Relaxed point defects in LiGeSbO5 (Cc)

Each is one defect in a periodic cell, named by the atoms that it adds and removes. Nearby atoms may have rearranged, and its site needn't be the most stable one. Unless it was free, the lattice is the bulk crystal's, which may come from another functional.

One interstitial O atom (Ge10Li10O51Sb10, charge -2), loosely relaxed in r2SCAN+rVV10:
81
Lattice="6.4627 4.2903 -6.4803 7.1259 4.2903 6.6424 10.1915 -4.2903 0.1215" pbc="T T T"
O 15.888 0.673 -4.788
Ge 12.536 1.476 -4.822
Li 9.505 2.678 -4.108
O 4.618 2.455 -3.942
O 13.234 0.191 -3.847
O 11.493 2.51 -3.846
O 9.99 4.698 -3.693
Sb 15.109 0.02 -3.129
Sb 11.857 4.296 -3.046
O 15.141 1.944 -2.764
O 6.774 3.972 -2.681
O 10.182 -0.416 -2.601
O 8.584 1.821 -2.508
O 12.067 6.173 -2.445
O 13.593 4.02 -2.252
O 7.54 -0.803 -1.584
Ge 7.48 2.82 -1.558
Ge 11.054 -1.446 -1.477
O 14.409 -0.709 -1.481
O 10.86 3.506 -1.537
O 17.636 3.511 -1.458
Ge 21.091 2.826 -1.399
Ge 14.477 2.711 -1.264
Li 4.306 1.636 -1.217
Li 14.5 5.76 -1.095
Li 11.268 1.615 -0.879
O 6.308 1.734 -0.8
Li 17.928 1.672 -0.783
O 16.521 6.044 -0.667
O 9.76 6.053 -0.69
O 9.951 -2.524 -0.596
O 13.117 1.754 -0.64
O 4.916 -0.452 -0.415
O 11.803 -0.325 -0.377
O 8.257 3.876 -0.365
O 21.919 3.965 -0.336
O 15.532 1.468 -0.197
O 15.095 4.037 -0.235
Sb 6.783 0.002 0.054
Sb 10.159 4.275 0.105
Sb 13.639 8.503 0.145
Sb 13.771 0.041 0.228
Sb 16.981 4.321 0.235
O 8.614 0.574 0.42
O 11.995 4.737 0.542
O 18.81 5.003 0.492
O 13.721 -1.971 0.563
O 1.85 0.162 0.688
O 13.866 6.646 0.732
O 7.254 -1.786 0.814
O 10.533 2.478 0.838
O 17.491 2.594 1.058
O 15.302 -0.217 1.496
Ge 2.636 1.413 1.639
Ge 16.173 1.399 1.587
Ge 9.363 1.492 1.714
O 9.495 5.058 1.749
O 6.156 0.728 1.757
O 12.757 0.746 1.782
Ge 12.802 5.696 1.756
O 16.331 5.127 1.896
Li 9.653 -1.693 2.167
Li 6.226 2.731 2.256
Li 13.189 2.557 2.437
Li 19.931 2.596 2.45
O 11.648 -1.836 2.583
O 15.123 2.512 2.561
O 8.253 2.567 2.562
O 10.104 0.304 2.781
O 13.6 4.588 2.861
O 17.108 0.647 2.983
Sb 11.978 -0.045 3.387
Sb 15.491 4.241 3.433
Sb 8.674 4.343 3.377
O 13.783 -0.489 3.925
O 10.52 3.88 3.89
O 12.324 1.795 4.066
O 19.332 1.836 4.269
O 7.926 3.513 4.98
Ge 11.247 2.782 5.055
Li 15.137 1.683 5.723

One interstitial O atom (Ge10Li10O51Sb10, charge -1, atomic moments summing to 0.9 μB), loosely relaxed in r2SCAN+rVV10:
81
Lattice="6.4627 4.2903 -6.4803 7.1259 4.2903 6.6424 10.1915 -4.2903 0.1215" pbc="T T T"
O 15.871 0.65 -4.778
Ge 12.583 1.505 -4.814
Li 9.573 2.636 -3.99
O 13.219 0.179 -3.854
O 4.579 2.427 -3.927
O 11.553 2.498 -3.788
O 9.981 4.635 -3.692
Sb 15.081 -0.024 -3.131
Sb 11.874 4.304 -3.037
O 15.122 1.907 -2.755
O 6.736 3.955 -2.662
O 10.124 -0.408 -2.64
O 8.554 1.821 -2.488
O 12.062 6.183 -2.469
O 13.605 4.03 -2.196
O 7.51 -0.803 -1.593
Ge 10.942 -1.46 -1.522
O 14.372 -0.706 -1.453
Ge 7.453 2.814 -1.535
O 10.888 3.493 -1.528
Ge 21.076 2.814 -1.41
O 17.661 3.504 -1.399
Ge 14.527 2.724 -1.286
Li 4.291 1.59 -1.214
Li 14.496 5.759 -1.092
Li 17.955 1.621 -0.873
Li 11.346 1.672 -0.859
O 6.279 1.731 -0.78
O 9.744 6.034 -0.709
O 16.509 6.037 -0.703
O 9.878 -2.525 -0.602
O 13.279 1.745 -0.494
O 4.934 -0.494 -0.362
O 11.713 -0.312 -0.44
O 8.263 3.859 -0.357
O 15.983 1.572 -0.254
O 21.876 3.957 -0.332
O 15.155 3.965 -0.187
Sb 6.796 0.006 0.064
Sb 10.161 4.264 0.105
Sb 13.598 8.499 0.138
Sb 13.576 -0.08 0.226
Sb 17.026 4.382 0.269
O 8.624 0.617 0.387
O 11.989 4.768 0.506
O 18.835 5.116 0.465
O 1.826 0.222 0.596
O 13.74 -1.99 0.671
O 13.861 6.656 0.748
O 7.317 -1.758 0.851
O 10.577 2.475 0.862
O 15.331 -0.002 1.146
O 17.628 2.743 1.227
Ge 16.309 1.53 1.617
Ge 2.589 1.355 1.689
Ge 9.394 1.472 1.711
O 6.183 0.734 1.776
O 12.701 0.672 1.793
O 9.503 5.035 1.758
Ge 12.777 5.701 1.75
O 16.293 5.178 1.895
Li 9.606 -1.723 2.148
Li 6.275 2.784 2.222
Li 13.17 2.508 2.37
Li 19.807 2.622 2.37
O 15.129 2.517 2.536
O 11.615 -1.883 2.635
O 8.306 2.535 2.599
O 10.085 0.248 2.774
O 13.561 4.565 2.838
O 17.089 0.505 2.878
Sb 11.946 -0.078 3.422
Sb 8.693 4.321 3.386
Sb 15.437 4.269 3.422
O 13.788 -0.526 3.863
O 12.285 1.791 4.028
O 10.529 3.984 4.005
O 19.23 1.859 4.214
O 7.863 3.519 4.958
Ge 11.261 2.789 5.07
Li 15.072 1.676 5.725

One interstitial Li atom (Ge10Li11O50Sb10, charge +1), loosely relaxed in r2SCAN+rVV10:
81
Lattice="6.4627 4.2903 -6.4803 7.1259 4.2903 6.6424 10.1915 -4.2903 0.1215" pbc="T T T"
O 15.848 0.689 -4.792
Ge 12.448 1.478 -4.768
Li 9.426 2.674 -4.195
O 11.378 2.521 -3.829
O 13.198 0.299 -3.702
O 9.898 4.725 -3.606
Sb 15.094 -0.058 -3.151
Sb 8.364 0.008 -3.176
Sb 11.788 4.343 -3.133
O 6.753 3.707 -2.871
O 10.19 -0.531 -2.745
O 13.632 4 -2.555
O 15.396 1.794 -2.505
O 12.104 6.198 -2.502
O 8.804 1.781 -2.372
O 7.563 -0.912 -1.586
Ge 7.563 2.8 -1.608
Ge 11.037 -1.486 -1.546
O 14.365 -0.766 -1.493
Ge 14.367 2.806 -1.493
O 17.685 3.479 -1.457
O 11.055 3.597 -1.488
Ge 21.175 2.892 -1.435
Li 11.107 1.615 -1.224
Li 4.476 1.648 -1.062
Li 14.522 5.86 -1.106
Li 18.171 1.707 -0.788
O 6.42 1.77 -0.734
O 16.486 6.027 -0.696
O 13.202 1.821 -0.583
O 8.34 3.993 -0.556
O 9.945 6.133 -0.59
Li 8.164 -2.532 -0.511
O 10.036 -2.493 -0.513
O 4.892 -0.401 -0.525
O 11.751 -0.288 -0.479
O 21.972 4.081 -0.421
O 15.125 3.804 -0.262
Sb 6.764 -0.024 0.026
Sb 13.605 -0.01 0.145
Sb 10.199 4.289 0.108
Sb 16.969 4.326 0.186
Sb 13.656 8.503 0.154
O 8.613 0.429 0.441
O 1.895 0.172 0.649
O 15.454 0.457 0.61
O 18.796 4.912 0.56
O 13.766 6.605 0.64
O 10.488 2.405 0.712
O 13.88 -1.868 0.785
O 7.163 -1.764 0.903
O 17.444 2.528 0.918
O 12.028 4.457 0.853
Li 12.51 2.599 1.148
O 6.021 0.754 1.665
Ge 2.624 1.412 1.657
Ge 9.345 1.44 1.662
O 9.354 5.041 1.685
O 12.835 0.743 1.796
Ge 16.274 1.512 1.753
O 16.246 5.1 1.837
Ge 12.807 5.704 1.819
Li 9.652 -1.719 2.207
Li 6.305 2.658 2.193
Li 19.872 2.614 2.361
O 11.622 -1.825 2.541
O 8.232 2.52 2.495
O 11.612 6.779 2.535
O 15.097 2.57 2.554
O 10.096 0.3 2.778
O 16.962 0.415 2.954
O 13.66 4.893 3.112
Sb 8.658 4.275 3.336
Sb 11.934 -0.071 3.375
Li 14.088 1.57 3.7
O 10.497 3.776 3.743
O 13.828 -0.415 3.881
O 12.293 1.717 4.129
O 19.269 1.789 4.175
Ge 11.202 2.788 5.001
O 7.941 3.524 4.971

One interstitial Sb atom (Ge10Li10O50Sb11, charge +3), loosely relaxed in r2SCAN+rVV10:
81
Lattice="6.4627 4.2903 -6.4803 7.1259 4.2903 6.6424 10.1915 -4.2903 0.1215" pbc="T T T"
O 15.889 0.799 -4.781
Ge 12.536 1.436 -4.817
Li 9.408 2.591 -4.27
O 11.358 2.448 -3.978
O 4.525 2.517 -3.905
O 9.812 4.547 -3.846
O 13.291 0.429 -3.597
Sb 11.63 4.19 -3.156
Sb 15.164 0.067 -3.117
O 10.123 -0.588 -2.954
O 6.808 3.975 -2.667
O 11.949 6.1 -2.652
O 8.624 1.802 -2.564
O 13.516 3.992 -2.63
O 15.494 1.905 -2.456
Li 3.945 1.597 -2.067
O 7.607 -0.783 -1.68
Ge 10.88 -1.458 -1.63
Ge 7.585 2.836 -1.596
O 14.402 -0.744 -1.478
Ge 21.078 2.816 -1.475
Ge 14.386 2.915 -1.53
O 10.866 3.494 -1.539
O 17.844 3.559 -1.518
Li 17.931 1.612 -1.153
Li 11.276 1.706 -0.914
O 9.712 6.016 -0.876
O 9.743 -2.527 -0.809
O 13.25 1.872 -0.672
O 5.019 -0.312 -0.612
O 6.453 1.867 -0.572
O 16.832 6.102 -0.57
O 11.673 -0.316 -0.532
O 15.204 4.057 -0.482
O 8.304 3.837 -0.343
O 21.889 3.837 -0.295
Li 15.077 6.011 -0.066
Sb 6.865 -0.09 -0.049
Sb 13.53 0.065 0.038
Sb 17.111 4.271 0.128
Sb 10.166 4.351 0.097
O 1.831 0.595 0.249
O 12.001 4.972 0.42
O 8.654 0.515 0.456
O 7.169 -1.88 0.673
O 15.411 0.418 0.664
O 17.31 2.409 0.694
O 18.927 4.55 0.763
O 14.022 -1.767 0.937
O 10.634 2.563 0.861
O 13.945 6.919 1.036
Sb 5.886 2.71 1.41
O 6.002 0.615 1.624
Ge 2.585 1.435 1.577
O 12.774 0.761 1.659
Ge 9.483 1.491 1.662
O 9.425 5.111 1.728
O 16.178 5.086 1.681
Ge 16.226 1.57 1.774
Ge 12.746 5.83 1.759
Li 13.022 2.66 2.159
Li 9.759 -1.629 2.269
Li 19.838 2.755 2.345
O 14.973 2.577 2.45
O 11.703 -1.778 2.565
O 8.314 2.5 2.568
O 10.188 0.359 2.805
O 13.514 4.672 2.838
O 16.997 0.525 2.967
Sb 12.088 0.019 3.33
Sb 15.411 4.293 3.313
Sb 8.66 4.323 3.359
O 13.953 -0.385 3.797
O 12.427 1.871 3.934
O 10.514 3.962 3.874
Li 7.458 1.622 4.078
O 19.244 1.84 4.208
Ge 11.374 2.856 4.933
O 7.863 3.429 4.959
Li 14.941 1.576 5.477
Sb 17.283 0.039 6.695

One interstitial Sb atom (Ge10Li10O50Sb11, charge +4, atomic moments summing to 0.9 μB), loosely relaxed in r2SCAN+rVV10:
81
Lattice="6.4627 4.2903 -6.4803 7.1259 4.2903 6.6424 10.1915 -4.2903 0.1215" pbc="T T T"
O 15.886 0.808 -4.783
Ge 12.527 1.427 -4.809
Li 9.394 2.582 -4.259
O 11.351 2.471 -4.004
O 4.527 2.522 -3.907
O 9.794 4.539 -3.815
O 13.286 0.445 -3.569
Sb 11.618 4.191 -3.15
Sb 15.162 0.073 -3.117
O 10.099 -0.641 -2.98
O 6.801 3.984 -2.659
O 13.495 4.01 -2.603
O 8.59 1.788 -2.539
O 15.493 1.913 -2.456
Li 3.928 1.588 -2.123
O 7.59 -0.78 -1.686
Ge 10.867 -1.466 -1.633
Ge 7.59 2.866 -1.579
O 14.411 -0.77 -1.469
Ge 14.395 2.925 -1.524
Ge 21.079 2.852 -1.488
O 10.888 3.493 -1.526
O 17.859 3.571 -1.511
Li 17.942 1.622 -1.187
Li 11.319 1.716 -0.875
O 9.738 6.013 -0.92
O 9.727 -2.554 -0.843
O 5.026 -0.216 -0.672
O 13.311 1.857 -0.625
O 11.679 -0.332 -0.541
O 15.219 4.087 -0.502
O 16.889 6.127 -0.516
O 6.494 1.95 -0.443
O 8.322 3.879 -0.353
O 21.901 3.823 -0.284
Sb 6.864 -0.073 -0.056
Li 15.114 6.037 -0.059
Sb 13.535 0.025 0.04
Sb 17.119 4.27 0.136
Sb 10.175 4.367 0.097
O 1.836 0.63 0.242
O 8.667 0.472 0.448
O 12.003 5 0.405
O 7.124 -1.867 0.664
O 15.458 0.286 0.736
O 17.279 2.381 0.666
O 18.929 4.498 0.811
O 10.621 2.574 0.875
O 14.074 -1.786 1.017
O 13.966 6.931 1.044
Sb 5.892 2.708 1.486
O 6.003 0.663 1.632
O 12.783 0.746 1.649
Ge 2.579 1.428 1.604
Ge 9.468 1.48 1.642
O 9.406 5.112 1.726
O 16.178 5.076 1.69
Ge 16.227 1.559 1.775
Ge 12.755 5.842 1.752
Li 13.01 2.664 2.131
Li 9.759 -1.62 2.275
Li 19.828 2.766 2.332
O 14.966 2.544 2.448
O 8.213 2.482 2.483
O 11.705 -1.759 2.568
O 10.178 0.394 2.824
O 13.507 4.654 2.811
O 16.954 0.35 2.868
Sb 12.086 0.041 3.335
Sb 15.394 4.284 3.307
Sb 8.66 4.296 3.35
O 5.476 1.887 3.717
O 13.96 -0.33 3.807
O 10.502 3.917 3.842
O 12.437 1.888 3.929
Li 7.464 1.615 4.098
O 19.207 1.816 4.183
Ge 11.394 2.87 4.939
O 7.867 3.413 4.949
Li 14.916 1.57 5.473
Sb 17.29 0.041 6.7

One interstitial Ge atom (Ge11Li10O50Sb10, charge +4), loosely relaxed in r2SCAN+rVV10:
81
Lattice="6.4627 4.2903 -6.4803 7.1259 4.2903 6.6424 10.1915 -4.2903 0.1215" pbc="T T T"
O 15.898 0.758 -4.784
Ge 12.465 1.428 -4.734
Li 9.315 2.569 -4.673
O 11.269 2.597 -4.146
O 4.624 2.513 -3.865
O 9.79 4.672 -3.711
O 13.299 0.464 -3.509
Sb 15.208 0.078 -3.113
Sb 11.593 4.23 -3.098
O 10.105 -0.715 -2.978
O 13.465 3.736 -2.917
O 8.637 1.719 -2.595
O 6.882 4.046 -2.643
O 15.549 1.899 -2.444
O 12.197 -2.437 -2.336
O 11.96 5.966 -2.297
Li 3.978 1.641 -2.198
Ge 7.701 2.853 -1.668
Ge 10.881 -1.491 -1.62
O 7.623 -0.807 -1.604
Ge 14.38 2.939 -1.627
O 10.825 3.453 -1.517
O 14.528 -0.699 -1.385
Ge 20.979 2.76 -1.378
O 17.902 3.543 -1.441
Li 17.836 1.583 -1.156
Li 11.234 1.717 -0.883
O 6.415 1.851 -0.756
O 9.806 -2.526 -0.691
O 9.615 5.989 -0.738
Li 14.904 6.045 -0.664
O 11.633 -0.239 -0.6
O 13.336 1.916 -0.599
O 15.185 4.126 -0.636
O 5.052 -0.345 -0.436
O 16.858 6.115 -0.42
O 8.321 3.699 -0.266
O 21.846 3.879 -0.316
Sb 6.911 -0.117 0.041
Sb 13.446 0.088 0.018
Sb 10.163 4.306 0.149
Sb 17.03 4.208 0.158
O 1.83 0.373 0.388
O 11.984 4.899 0.48
O 8.655 0.483 0.571
O 17.061 2.253 0.589
Ge 5.434 2.463 0.63
O 7.143 -1.917 0.746
O 13.828 -1.903 0.71
O 10.664 2.516 0.894
O 13.96 6.79 0.921
O 15.474 -0.039 0.966
O 18.828 4.412 0.992
O 5.985 1.058 1.618
Ge 2.473 1.384 1.633
O 12.802 0.73 1.687
Ge 9.492 1.51 1.75
O 16.113 4.946 1.704
O 9.474 5.141 1.777
Ge 12.794 5.766 1.763
Ge 16.269 1.381 1.887
Li 9.679 -1.604 2.162
Li 13.024 2.638 2.164
Li 19.764 2.848 2.153
O 11.614 -1.724 2.469
O 14.985 2.393 2.524
O 8.41 2.593 2.599
O 13.51 4.567 2.846
O 10.199 0.377 2.885
O 17.089 0.448 3.107
Sb 15.393 4.182 3.331
Sb 12.079 -0.004 3.376
Sb 8.806 4.35 3.418
Li 6.811 2.657 3.47
O 13.909 -0.588 3.744
O 12.467 1.828 4.028
O 10.636 3.991 3.993
O 7.892 3.463 4.958
Ge 11.43 2.824 5.053
Li 14.993 1.566 5.575
Sb 7.082 4.255 6.586

One interstitial Ge atom (Ge11Li10O50Sb10, charge +3, atomic moments summing to 0.8 μB), loosely relaxed in r2SCAN+rVV10:
81
Lattice="6.4627 4.2903 -6.4803 7.1259 4.2903 6.6424 10.1915 -4.2903 0.1215" pbc="T T T"
O 15.906 0.753 -4.774
Ge 12.466 1.424 -4.767
Li 9.307 2.598 -4.6
O 11.251 2.515 -4.103
O 4.599 2.503 -3.918
O 9.784 4.614 -3.729
O 13.291 0.438 -3.566
Sb 15.178 0.049 -3.113
Sb 11.615 4.185 -3.13
O 10.116 -0.662 -2.938
O 13.476 3.693 -2.868
O 6.831 3.97 -2.64
O 8.6 1.734 -2.538
O 15.551 1.86 -2.417
O 11.946 5.964 -2.367
Li 3.989 1.628 -2.145
Ge 10.9 -1.477 -1.605
O 7.593 -0.796 -1.613
Ge 7.615 2.819 -1.591
Ge 14.378 2.894 -1.591
O 14.427 -0.747 -1.462
O 10.856 3.439 -1.52
O 17.857 3.547 -1.469
Ge 21.002 2.759 -1.395
Li 17.839 1.589 -1.148
Li 11.298 1.704 -0.846
O 9.635 5.998 -0.756
O 9.794 -2.525 -0.721
Li 14.866 6.023 -0.694
O 6.388 1.875 -0.586
O 13.317 1.871 -0.599
O 15.163 4.084 -0.579
O 5.018 -0.372 -0.508
O 11.67 -0.291 -0.536
O 16.796 6.109 -0.487
O 8.314 3.752 -0.285
O 21.882 3.865 -0.33
Sb 6.856 -0.117 0.035
Sb 13.514 0.05 0.041
Sb 10.171 4.302 0.12
Sb 17.026 4.237 0.151
O 1.855 0.468 0.341
O 8.627 0.483 0.544
O 12 4.9 0.454
O 17.152 2.324 0.644
O 7.132 -1.924 0.713
O 13.983 -1.85 0.846
O 15.448 0.179 0.776
O 10.639 2.519 0.897
O 18.844 4.448 0.903
O 13.983 6.809 0.904
Ge 5.644 2.57 1.012
O 5.943 0.766 1.639
Ge 2.561 1.41 1.619
O 12.804 0.722 1.69
Ge 9.46 1.494 1.727
O 16.14 4.982 1.722
O 9.473 5.144 1.741
Ge 12.804 5.78 1.737
Ge 16.237 1.436 1.843
Li 19.775 2.844 2.134
Li 9.703 -1.628 2.212
Li 13.035 2.629 2.178
O 11.651 -1.756 2.495
O 14.985 2.45 2.529
O 8.374 2.58 2.586
O 13.518 4.601 2.839
O 10.186 0.36 2.853
O 17.061 0.455 3.039
Sb 12.071 -0.01 3.358
Sb 15.401 4.219 3.351
Sb 8.783 4.363 3.372
Li 6.807 2.717 3.535
O 13.914 -0.545 3.77
O 10.607 3.97 3.926
O 12.445 1.821 4.003
O 19.307 1.854 4.267
O 7.892 3.491 4.941
Ge 11.39 2.813 5.003
Li 14.979 1.572 5.566
Sb 17.3 -0.005 6.71

O in place of one Li atom (Ge10Li9O51Sb10, charge +1), loosely relaxed in r2SCAN+rVV10:
80
Lattice="6.4627 4.2903 -6.4803 7.1259 4.2903 6.6424 10.1915 -4.2903 0.1215" pbc="T T T"
Ge 12.495 1.485 -4.786
O 16.084 0.906 -4.726
Li 9.412 2.589 -4.184
O 4.544 2.744 -4.217
O 11.321 2.528 -4.003
O 9.822 4.617 -3.701
O 13.345 0.553 -3.559
Sb 11.758 4.265 -3.159
Sb 15.135 0.023 -2.961
O 6.778 3.71 -2.856
O 10.154 -0.552 -2.846
O 13.587 3.699 -2.756
O 8.735 1.79 -2.472
O 12.101 6.093 -2.476
O 15.611 1.705 -2.123
Ge 10.971 -1.486 -1.612
O 7.556 -0.746 -1.59
Ge 7.589 2.796 -1.582
Ge 14.383 2.808 -1.474
Ge 21.113 2.782 -1.473
O 10.989 3.523 -1.538
O 14.33 -0.832 -1.435
O 17.793 3.528 -1.412
Li 4.505 1.66 -0.922
Li 11.276 1.666 -0.926
Li 14.77 5.923 -0.905
O 9.794 -2.562 -0.836
Li 18.014 1.636 -0.839
O 6.441 1.804 -0.699
O 9.802 6.067 -0.71
O 13.235 1.797 -0.57
O 11.699 -0.361 -0.471
O 4.925 -0.282 -0.531
O 8.336 3.956 -0.497
O 16.714 6.084 -0.544
O 15.135 3.997 -0.419
O 21.895 3.956 -0.382
Sb 6.82 0.014 0.059
Sb 10.215 4.303 0.085
Sb 13.55 -0.005 0.176
Sb 17.002 4.286 0.232
O 1.846 0.497 0.289
O 8.67 0.453 0.5
O 12.044 4.818 0.561
O 7.086 -1.858 0.65
O 15.374 0.359 0.735
O 17.251 2.427 0.834
O 10.565 2.484 0.789
O 13.951 6.831 0.808
O 13.884 -1.818 0.905
O 18.846 4.566 0.858
Ge 2.621 1.358 1.588
O 6.021 0.752 1.682
Ge 9.419 1.475 1.703
O 9.445 5.099 1.688
O 10.163 -2.062 1.82
O 12.67 0.72 1.77
Ge 16.156 1.472 1.834
O 16.162 5.072 1.8
Ge 12.807 5.849 1.751
Li 6.287 2.66 2.204
Li 13.03 2.69 2.286
Li 19.861 2.712 2.325
O 8.235 2.576 2.403
O 11.445 -2.042 2.619
O 14.975 2.545 2.589
O 13.546 4.759 2.918
O 16.976 0.413 2.972
O 10.159 0.542 3.004
Sb 8.69 4.285 3.285
Sb 15.43 4.29 3.431
Sb 11.987 0.075 3.464
O 13.76 -0.72 3.697
O 10.521 3.719 3.72
O 12.519 1.817 4.188
O 19.258 1.799 4.15
O 7.955 3.437 4.885
Ge 11.318 2.848 5.016
Li 14.967 1.697 5.613
Sb 7.163 4.267 6.425

O in place of one Li atom (Ge10Li9O51Sb10, charge -3), loosely relaxed in r2SCAN+rVV10:
80
Lattice="6.4627 4.2903 -6.4803 7.1259 4.2903 6.6424 10.1915 -4.2903 0.1215" pbc="T T T"
O 8.297 4.399 -5.632
O 15.808 0.676 -4.798
Ge 12.472 1.451 -4.737
Li 9.191 2.644 -4.473
O 4.496 2.541 -4.065
O 11.232 2.542 -4.067
O 13.37 0.593 -3.477
O 9.877 4.844 -3.506
Sb 11.725 4.248 -3.163
Sb 15.248 -0.006 -3.081
O 10.166 -0.69 -2.91
O 13.485 3.523 -2.765
O 6.835 3.672 -2.772
O 8.629 1.814 -2.733
O 12.196 6.035 -2.391
O 15.709 1.684 -2.164
Ge 11.046 -1.47 -1.603
Ge 14.488 2.787 -1.551
O 7.765 -0.76 -1.508
O 14.436 -0.763 -1.464
Ge 7.651 2.652 -1.459
Ge 21.184 2.786 -1.478
O 11 3.483 -1.505
O 17.983 3.551 -1.369
Li 4.386 1.537 -1.119
Li 17.899 1.568 -1.136
O 6.238 1.71 -0.929
Li 14.909 5.992 -0.797
O 11.788 -0.175 -0.657
Li 11.494 1.79 -0.673
O 15.263 4.083 -0.653
O 10.042 -2.505 -0.586
O 8.336 4.1 -0.643
O 9.92 6.119 -0.594
O 5.032 -0.321 -0.546
O 22.009 4.007 -0.498
O 13.503 1.847 -0.402
O 16.911 6.069 -0.425
O 8.474 1.541 -0.12
Sb 13.641 -0.063 0.147
Sb 6.954 0.079 0.119
Sb 10.16 4.264 0.109
Sb 17.073 4.2 0.213
Sb 13.639 8.533 0.185
O 6.823 -1.984 0.464
O 13.613 -1.976 0.612
O 17.078 2.264 0.644
O 12.006 4.675 0.631
O 13.857 6.649 0.777
O 10.583 2.504 0.933
O 15.415 0.02 1.02
O 18.807 4.323 1.161
O 8.457 -0.237 1.426
Ge 9.296 1.355 1.608
O 12.759 0.689 1.703
O 5.93 0.805 1.677
Ge 2.53 1.451 1.749
O 16.104 4.93 1.718
O 9.394 5.072 1.729
Ge 12.759 5.719 1.811
Ge 16.181 1.36 1.871
Li 13.049 2.598 2.217
Li 6.308 2.646 2.275
Li 19.848 2.716 2.25
O 8.252 2.553 2.513
O 11.565 -1.767 2.625
O 15.011 2.465 2.589
O 13.539 4.562 2.894
O 17.062 0.489 3.122
O 10.295 0.787 3.051
Sb 12.028 -0.006 3.374
Sb 8.765 4.239 3.379
Sb 15.449 4.238 3.421
O 13.896 -0.658 3.7
O 10.606 3.783 3.853
O 12.624 1.763 4.122
O 19.351 1.782 4.225
Ge 11.488 2.783 5.019
O 8.09 3.526 5.077
Li 15.163 1.703 5.765

O in place of one Li atom (Ge10Li9O51Sb10, charge -2, atomic moments summing to 0.9 μB), loosely relaxed in r2SCAN+rVV10:
80
Lattice="6.4627 4.2903 -6.4803 7.1259 4.2903 6.6424 10.1915 -4.2903 0.1215" pbc="T T T"
Sb 6.514 4.248 -6.438
O 8.277 4.37 -5.562
O 15.755 0.71 -4.818
Ge 12.452 1.464 -4.725
Li 9.204 2.639 -4.513
O 4.47 2.549 -4.074
O 11.227 2.567 -4.065
O 13.341 0.619 -3.455
O 9.919 4.887 -3.499
Sb 11.749 4.257 -3.155
Sb 15.213 0.013 -3.105
O 10.163 -0.709 -2.909
O 6.824 3.677 -2.883
O 13.544 3.534 -2.82
O 8.698 1.793 -2.645
O 12.229 6.03 -2.38
O 15.717 1.682 -2.167
Ge 11.052 -1.468 -1.596
Ge 7.574 2.688 -1.577
Ge 14.495 2.782 -1.552
O 7.772 -0.735 -1.491
O 14.459 -0.743 -1.464
Ge 21.206 2.774 -1.472
O 11.043 3.489 -1.498
O 17.997 3.545 -1.352
Li 4.309 1.566 -1.218
Li 17.902 1.59 -1.11
O 6.214 1.683 -1.058
Li 14.88 5.992 -0.826
O 11.801 -0.173 -0.665
Li 11.517 1.772 -0.725
O 8.333 4.027 -0.667
O 10.052 -2.507 -0.584
O 15.256 4.076 -0.638
O 9.931 6.097 -0.593
O 4.958 -0.325 -0.546
O 22.014 4.004 -0.494
O 13.497 1.851 -0.406
O 16.886 6.073 -0.418
Sb 6.831 0.07 0.051
O 8.237 1.527 0.143
Sb 10.163 4.248 0.1
Sb 13.641 -0.063 0.153
Sb 17.065 4.201 0.218
O 6.844 -1.925 0.513
O 13.6 -1.988 0.586
O 17.086 2.264 0.657
O 11.987 4.587 0.721
O 13.809 6.636 0.748
O 10.524 2.44 0.85
O 15.412 0.008 1.034
O 8.717 -0.242 1.19
O 18.81 4.339 1.152
O 12.75 0.695 1.712
O 6.006 0.788 1.683
Ge 9.343 1.389 1.729
Ge 2.536 1.453 1.75
O 9.351 5.029 1.708
O 16.117 4.952 1.737
Ge 12.739 5.718 1.819
Ge 16.181 1.357 1.88
Li 13.062 2.616 2.185
Li 19.827 2.699 2.203
Li 6.351 2.661 2.264
O 11.579 -1.757 2.634
O 8.276 2.514 2.644
O 15.013 2.47 2.593
O 13.561 4.599 2.914
O 17.059 0.46 3.119
O 10.308 0.785 3.134
Sb 12.07 -0.012 3.4
Sb 15.457 4.237 3.426
Sb 8.761 4.26 3.406
O 13.925 -0.662 3.709
O 10.619 3.796 3.82
O 12.634 1.767 4.145
O 19.365 1.798 4.217
Ge 11.446 2.765 4.995
O 8.126 3.556 5.112
Li 15.181 1.716 5.797
